Relaxed structures from a DFT study of these cases:
- Rh (Fm-3m)
- pseudomorphic Rh on monolayer WS2

They can include metastable forms and reference structures, such as a clean host or a free molecule. Learned potentials proposed many of the starting structures, and made any amorphous part.

Whole layers (RhS2W), relaxed in r2SCAN+rVV10:
4
Lattice="3.1701 0 0 1.5851 2.7454 0 0 0 25.1" pbc="T T F"
S 1.585 0.915 1.963
W 0 0 3.506
S 1.585 0.915 5.129
Rh 3.17 1.83 6.674

Whole layers (RhS2W, net moment 1.1 μB), relaxed in r2SCAN+rVV10:
4
Lattice="3.1701 0 0 1.5851 2.7454 0 0 0 25.1" pbc="T T F"
S 1.584 0.916 2.041
W 3.169 0.001 3.6
S 1.584 0.916 5.164
Rh 1.589 0.913 7.347

Whole layers (RhS2W, net moment 0.5 μB), relaxed in r2SCAN+rVV10:
4
Lattice="3.1701 0 0 1.5851 2.7454 0 0 0 25.1" pbc="T T F"
S 1.387 0.801 2.1
W 4.557 2.631 3.66
S 1.387 0.801 5.233
Rh 4.557 2.631 6.539

Whole layers (RhS2W), relaxed in PBEsol:
4
Lattice="3.1463 0 0 1.5732 2.7248 0 0 0 24.9115" pbc="T T F"
S 1.573 0.908 1.999
W 0 0 3.564
S 1.573 0.908 5.143
Rh 0 0 6.452

Whole layers (RhS2W), relaxed in rev-vdW-DF2:
4
Lattice="3.1733 0 0 1.5866 2.7482 0 0 0 25.1254" pbc="T T F"
S 1.587 0.916 2.016
W 0 0 3.589
S 1.587 0.916 5.178
Rh 0 0 6.517

Whole layers (Rh2S2W, net moment 1.9 μB), relaxed in r2SCAN+rVV10:
5
Lattice="3.1701 0 0 1.5851 2.7454 0 0 0 25.1" pbc="T T F"
S 1.585 0.915 1.991
W 0 0 3.558
S 1.585 0.915 5.133
Rh 0 0 6.468
Rh 1.585 0.915 8.475

Whole layers (Rh2S2W, net moment 3.1 μB), relaxed in r2SCAN+rVV10:
5
Lattice="3.1701 0 0 1.5851 2.7454 0 0 0 25.1" pbc="T T F"
S 1.58 0.918 1.985
W 3.165 0.003 3.546
S 1.58 0.918 5.12
Rh 1.594 0.91 7.456
Rh 1.594 2.74 9.273

Whole layers (Rh2S2W, net moment 1.6 μB), relaxed in r2SCAN+rVV10:
5
Lattice="3.1701 0 0 1.5851 2.7454 0 0 0 25.1" pbc="T T F"
S 1.585 1.647 2.045
W 3.17 0.732 3.609
S 1.585 1.647 5.181
Rh 3.17 0.732 6.519
Rh 3.17 2.562 8.473

Whole layers (Rh2S2W, net moment 3.1 μB), relaxed in r2SCAN+rVV10:
5
Lattice="3.1701 0 0 1.5851 2.7454 0 0 0 25.1" pbc="T T F"
S 1.109 1.373 1.715
W 2.694 0.458 3.275
S 1.109 1.373 4.849
Rh 1.11 1.372 7.185
Rh 2.695 2.287 9.002

Whole layers (Rh2S2W, net moment 2.4 μB), relaxed in PBEsol:
5
Lattice="3.1463 0 0 1.5732 2.7248 0 0 0 24.9115" pbc="T T F"
S 1.572 0.909 1.956
W 3.146 0 3.521
S 1.573 0.908 5.102
Rh 1.575 0.907 7.407
Rh 3.149 1.815 9.219

Whole layers (Rh2S2W, net moment 2.6 μB), relaxed in rev-vdW-DF2:
5
Lattice="3.1733 0 0 1.5866 2.7482 0 0 0 25.1254" pbc="T T F"
S 1.587 0.915 1.968
W 1.588 2.748 3.541
S 1.587 0.915 5.13
Rh 1.587 0.916 7.474
Rh 3.174 1.832 9.316

Whole layers (Rh3S2W, net moment 2.8 μB), relaxed in r2SCAN+rVV10:
6
Lattice="3.1701 0 0 1.5851 2.7454 0 0 0 25.1" pbc="T T F"
S 1.588 0.914 2.014
W 1.588 2.744 3.574
S 1.588 0.914 5.148
Rh 1.587 0.914 7.471
Rh 3.172 1.829 9.286
Rh 1.586 2.745 11.039

Whole layers (Rh3S2W, net moment 4 μB), relaxed in r2SCAN+rVV10:
6
Lattice="3.1701 0 0 1.5851 2.7454 0 0 0 25.1" pbc="T T F"
S 1.456 0.838 2.02
W 4.626 2.668 3.58
S 1.456 0.838 5.153
Rh 1.454 0.837 7.464
Rh 3.039 1.752 9.341
Rh 1.454 0.837 11.173

Whole layers (Rh3S2W, net moment 2.9 μB), relaxed in r2SCAN+rVV10:
6
Lattice="3.1701 0 0 1.5851 2.7454 0 0 0 25.1" pbc="T T F"
S 1.586 0.915 2.007
W 0.001 0 3.568
S 1.586 0.915 5.142
Rh 1.589 0.913 7.476
Rh 1.589 2.743 9.294
Rh 3.173 1.828 11.046

Whole layers (Rh3S2W, net moment 3.9 μB), relaxed in r2SCAN+rVV10:
6
Lattice="3.1701 0 0 1.5851 2.7454 0 0 0 25.1" pbc="T T F"
S 1.719 0.991 2.014
W 0.134 0.076 3.575
S 1.718 0.991 5.15
Rh 1.72 0.989 7.472
Rh 0.136 0.075 9.346
Rh 1.719 0.989 11.174

Whole layers (Rh3S2W, net moment 3.1 μB), relaxed in r2SCAN+rVV10:
6
Lattice="3.1701 0 0 1.5851 2.7454 0 0 0 25.1" pbc="T T F"
S 1.585 0.915 1.959
W 0 0 3.523
S 1.585 0.915 5.089
Rh 0 0 6.418
Rh 3.17 1.83 8.559
Rh 1.585 0.915 10.39

Whole layers (Rh3S2W, net moment 2.7 μB), relaxed in r2SCAN+rVV10:
6
Lattice="3.1701 0 0 1.5851 2.7454 0 0 0 25.1" pbc="T T F"
S 1.72 0.993 2.016
W 0.135 0.078 3.58
S 1.72 0.993 5.151
Rh 0.133 0.077 6.515
Rh 3.298 1.904 8.53
Rh 0.126 0.073 10.346

Whole layers (Rh3S2W, net moment 3.4 μB), relaxed in r2SCAN+rVV10:
6
Lattice="3.1701 0 0 1.5851 2.7454 0 0 0 25.1" pbc="T T F"
S 1.585 0.915 1.95
W 0 0 3.515
S 1.585 0.915 5.081
Rh 0 0 6.422
Rh 1.585 0.915 8.587
Rh 3.17 1.831 10.425

Whole layers (Rh3S2W, net moment 3.4 μB), relaxed in r2SCAN+rVV10:
6
Lattice="3.1701 0 0 1.5851 2.7454 0 0 0 25.1" pbc="T T F"
S 1.453 0.839 2.003
W 4.623 2.669 3.567
S 1.453 0.839 5.145
Rh 4.623 2.669 6.509
Rh 1.452 0.839 8.568
Rh 4.622 2.669 10.389

Whole layers (Rh3S2W, net moment 2.3 μB), relaxed in PBEsol:
6
Lattice="3.1463 0 0 1.5732 2.7248 0 0 0 24.9115" pbc="T T F"
S 1.571 0.909 1.977
W 3.145 0.001 3.542
S 1.571 0.909 5.122
Rh 1.579 0.905 7.403
Rh 3.152 1.813 9.238
Rh 1.579 0.905 11.008

Whole layers (Rh3S2W, net moment 2.4 μB), relaxed in rev-vdW-DF2:
6
Lattice="3.1733 0 0 1.5866 2.7482 0 0 0 25.1254" pbc="T T F"
S 1.585 0.917 1.99
W 3.171 0.001 3.563
S 1.585 0.917 5.151
Rh 1.593 0.912 7.473
Rh 3.179 1.829 9.32
Rh 1.593 0.912 11.106
